Relaxed crystal structures

Bi4Te3 (R-3m), relaxed in r2SCAN+D4:
{"group": "R-3m", "cell": {"a": 4.453, "c": 42.768}, "sites": [["Bi", "6c", 0, 0, 0.1474], ["Bi", "6c", 0, 0, 0.2865], ["Te", "3a", 0, 0, 0], ["Te", "6c", 0, 0, 0.4198]]}

Bi4Te3 (R-3m), relaxed in LDA:
{"group": "R-3m", "cell": {"a": 4.408, "c": 41.072}, "sites": [["Bi", "6c", 0, 0, 0.1466], ["Bi", "6c", 0, 0, 0.2856], ["Te", "3a", 0, 0, 0], ["Te", "6c", 0, 0, 0.4223]]}

Bi4Te3 (R-3m), relaxed in optB88-vdW:
{"group": "R-3m", "cell": {"a": 4.505, "c": 42.439}, "sites": [["Bi", "6c", 0, 0, 0.147], ["Bi", "6c", 0, 0, 0.286], ["Te", "3a", 0, 0, 0], ["Te", "6c", 0, 0, 0.4213]]}

Sb4Te3 (R-3m), relaxed in r2SCAN+D4:
{"group": "R-3m", "cell": {"a": 4.303, "c": 42.46}, "sites": [["Sb", "6c", 0, 0, 0.1487], ["Sb", "6c", 0, 0, 0.2871], ["Te", "3a", 0, 0, 0], ["Te", "6c", 0, 0, 0.4194]]}

ScTe (P63/mmc), relaxed in r2SCAN+D4:
{"group": "P6_3/mmc", "cell": {"a": 4.123, "c": 6.889}, "sites": [["Sc", "2a", 0, 0, 0], ["Te", "2c", "1/3", "2/3", 0.25]]}
